Relaxed structures from a DFT study of Ni on Si's site in SiGe (F-43m)

They can include metastable forms and reference structures, such as a clean host or a free molecule. Learned potentials proposed many of the starting structures, and made any amorphous part.

A periodic cell (Ge108NiSi107, charge -2, net moment 2 μB), relaxed in HSE06:
216
Lattice="-0.0001 0 -16.6403 16.6402 0 0.0001 0 -16.6402 0" pbc="T T T"
Ge 5.535 -16.637 -16.635
Ge 2.816 -2.694 -16.597
Si 1.358 -15.292 -15.285
Si 6.933 -15.256 -15.258
Si 12.49 -15.256 -15.257
Si 4.152 -12.49 -15.262
Si 9.712 -12.479 -15.255
Si 15.259 -12.494 -15.259
Si 1.387 -9.706 -15.259
Si 6.933 -9.71 -15.254
Si 12.49 -9.704 -15.258
Si 4.162 -6.928 -15.252
Si 9.712 -6.935 -15.255
Si 15.272 -6.906 -15.272
Si 12.492 -4.15 -15.266
Si 1.439 -4.132 -15.263
Si 9.709 -1.386 -15.256
Si 15.287 -1.351 -15.287
Si 6.935 -4.163 -15.249
Si 4.21 -1.402 -15.204
Ge 2.778 -16.637 -13.878
Ge 0.017 -13.881 -13.879
Ge 5.545 -13.868 -13.869
Ge 11.1 -13.87 -13.871
Ge 2.774 -11.096 -13.871
Ge 8.321 -11.095 -13.867
Ge 13.875 -11.099 -13.875
Ge 0.002 -8.31 -13.877
Ge 5.545 -8.321 -13.868
Ge 11.1 -8.322 -13.87
Ge 2.766 -5.55 -13.861
Ge 8.324 -5.549 -13.868
Ge 13.874 -5.54 -13.874
Ge 0.007 -2.768 -13.892
Ge 11.099 -2.774 -13.871
Ge 8.322 0.001 -13.866
Ge 13.877 -0.014 -13.877
Ge 5.584 -2.771 -13.829
Si 4.155 -15.256 -12.481
Si 9.711 -15.253 -12.482
Si 15.257 -15.256 -12.49
Si 1.385 -12.484 -12.485
Si 6.932 -12.483 -12.481
Si 12.484 -12.481 -12.484
Si 4.159 -9.71 -12.481
Si 9.709 -9.707 -12.482
Si 15.258 -9.704 -12.49
Si 1.393 -6.94 -12.474
Si 6.933 -6.934 -12.48
Si 12.487 -6.931 -12.487
Si 4.164 -4.163 -12.479
Si 9.711 -4.16 -12.482
Si 15.266 -4.15 -12.492
Si 1.39 -1.386 -12.492
Si 6.958 -1.387 -12.456
Si 12.484 -1.384 -12.484
Ge 2.775 -13.865 -11.092
Ge 8.32 -13.87 -11.094
Ge 13.871 -13.87 -11.1
Ge 0.002 -11.094 -11.101
Ge 5.546 -11.095 -11.092
Ge 11.095 -11.096 -11.095
Ge 2.773 -8.327 -11.087
Ge 8.32 -8.321 -11.093
Ge 13.87 -8.322 -11.1
Ge 0.001 -5.546 -11.098
Ge 5.546 -5.549 -11.089
Ge 11.097 -5.548 -11.097
Ge 2.773 -2.772 -11.097
Ge 8.332 -2.776 -11.081
Ge 13.871 -2.774 -11.099
Ge 0.004 -0.002 -11.1
Ge 5.547 0.001 -11.091
Ge 11.095 -0.002 -11.095
Si 1.387 -15.254 -9.707
Si 6.931 -15.253 -9.703
Si 12.482 -15.253 -9.711
Si 4.159 -12.479 -9.701
Si 9.707 -12.482 -9.707
Si 15.255 -12.479 -9.712
Si 1.387 -9.715 -9.707
Si 6.932 -9.707 -9.705
Si 12.482 -9.707 -9.709
Si 4.158 -6.935 -9.702
Si 9.707 -6.932 -9.707
Si 15.255 -6.935 -9.712
Si 1.387 -4.159 -9.707
Si 6.932 -4.16 -9.703
Si 12.482 -4.16 -9.711
Si 4.158 -1.386 -9.705
Si 9.707 -1.385 -9.707
Si 15.256 -1.386 -9.709
Ge -0.001 -13.865 -8.322
Ge 5.542 -13.87 -8.314
Ge 11.094 -13.87 -8.32
Ge 2.771 -11.094 -8.313
Ge 8.318 -11.096 -8.318
Ge 13.867 -11.095 -8.321
Ge 0 -8.327 -8.327
Ge 5.544 -8.322 -8.314
Ge 11.093 -8.321 -8.32
Ge 2.772 -5.546 -8.316
Ge 8.316 -5.548 -8.316
Ge 13.868 -5.549 -8.324
Ge 0 -2.772 -8.317
Ge 5.542 -2.774 -8.315
Ge 11.081 -2.776 -8.332
Ge 2.77 -0.002 -8.314
Ge 8.318 -0.002 -8.318
Ge 13.866 0.001 -8.322
Si 12.456 -1.387 -6.958
Si 4.157 -15.256 -6.923
Si 9.703 -15.253 -6.931
Si 15.258 -15.256 -6.932
Si 1.389 -12.484 -6.929
Si 6.929 -12.481 -6.929
Si 12.481 -12.483 -6.932
Si 4.156 -9.704 -6.923
Si 9.705 -9.707 -6.932
Si 15.254 -9.71 -6.933
Si 1.381 -6.941 -6.94
Si 6.926 -6.931 -6.927
Si 12.48 -6.934 -6.933
Si 4.147 -4.15 -6.921
Si 9.702 -4.16 -6.932
Si 15.249 -4.163 -6.935
Si 1.383 -1.386 -6.922
Si 6.93 -1.384 -6.93
Ge 0.007 -5.55 -5.553
Ge 13.829 -2.771 -5.584
Ge 16.635 -16.637 -5.535
Ge 2.756 -13.881 -5.535
Ge 8.314 -13.87 -5.542
Ge 13.869 -13.869 -5.545
Ge 0 -11.096 -5.543
Ge 5.539 -11.099 -5.539
Ge 11.092 -11.095 -5.546
Ge 2.771 -8.31 -5.537
Ge 8.314 -8.322 -5.544
Ge 13.868 -8.321 -5.545
Ge 5.54 -5.54 -5.54
Ge 11.089 -5.549 -5.546
Ge 2.767 -2.768 -5.522
Ge 8.315 -2.774 -5.542
Ge 5.536 -0.014 -5.536
Ge 11.091 0.001 -5.547
Si 6.923 -15.256 -4.157
Si 12.481 -15.256 -4.155
Si 4.155 -12.494 -4.155
Si 9.701 -12.479 -4.159
Si 15.262 -12.49 -4.152
Si 1.386 -9.706 -4.155
Si 6.923 -9.704 -4.156
Si 12.481 -9.71 -4.159
Si 9.702 -6.935 -4.159
Si 15.252 -6.928 -4.162
Si 12.478 -4.163 -4.164
Si 1.334 -4.132 -4.152
Si 9.705 -1.386 -4.158
Si 15.204 -1.402 -4.21
Si 1.415 -15.292 -4.128
Si 4.141 -6.906 -4.141
Si 6.921 -4.15 -4.148
Si 4.126 -1.351 -4.126
Ge 13.878 -16.637 -2.778
Ge 0 -13.895 -2.774
Ge 5.535 -13.881 -2.757
Ge 11.092 -13.865 -2.775
Ge 2.769 -11.101 -2.769
Ge 8.313 -11.094 -2.771
Ge 13.871 -11.096 -2.774
Ge 0.003 -8.311 -2.771
Ge 5.537 -8.31 -2.771
Ge 11.087 -8.327 -2.773
Ge 13.861 -5.55 -2.766
Ge 2.759 -5.495 -2.759
Ge 8.316 -5.546 -2.772
Ge 5.522 -2.768 -2.767
Ge 11.097 -2.772 -2.773
Ge 16.597 -2.695 -2.817
Ge 8.314 -0.002 -2.77
Ge 2.674 -0.095 -2.674
Si 4.129 -15.292 -1.415
Si 9.707 -15.254 -1.387
Si 15.285 -15.292 -1.358
Si 1.387 -12.501 -1.387
Si 6.929 -12.484 -1.389
Si 12.485 -12.484 -1.385
Si 4.155 -9.706 -1.386
Si 9.707 -9.715 -1.387
Si 15.259 -9.706 -1.387
Si 1.387 -6.912 -1.387
Si 6.94 -6.94 -1.381
Si 12.474 -6.941 -1.393
Si 9.707 -4.159 -1.387
Si 15.262 -4.132 -1.439
Ni 1.386 -1.568 -1.387
Si 6.922 -1.386 -1.383
Si 12.492 -1.386 -1.39
Si 4.151 -4.131 -1.334
Ge 0.1 -0.095 -0.099
Ge 2.774 -13.895 0
Ge 8.322 -13.865 0.001
Ge 13.879 -13.881 -0.017
Ge 0.004 -11.101 -0.004
Ge 5.543 -11.096 0
Ge 11.101 -11.093 -0.002
Ge 2.771 -8.311 -0.003
Ge 8.326 -8.327 0
Ge 13.877 -8.31 -0.002
Ge 5.553 -5.55 -0.007
Ge 0.014 -5.495 -0.014
Ge 11.098 -5.546 -0.001
Ge 8.317 -2.772 0
Ge 13.892 -2.768 -0.007
Ge 11.1 -0.002 -0.004
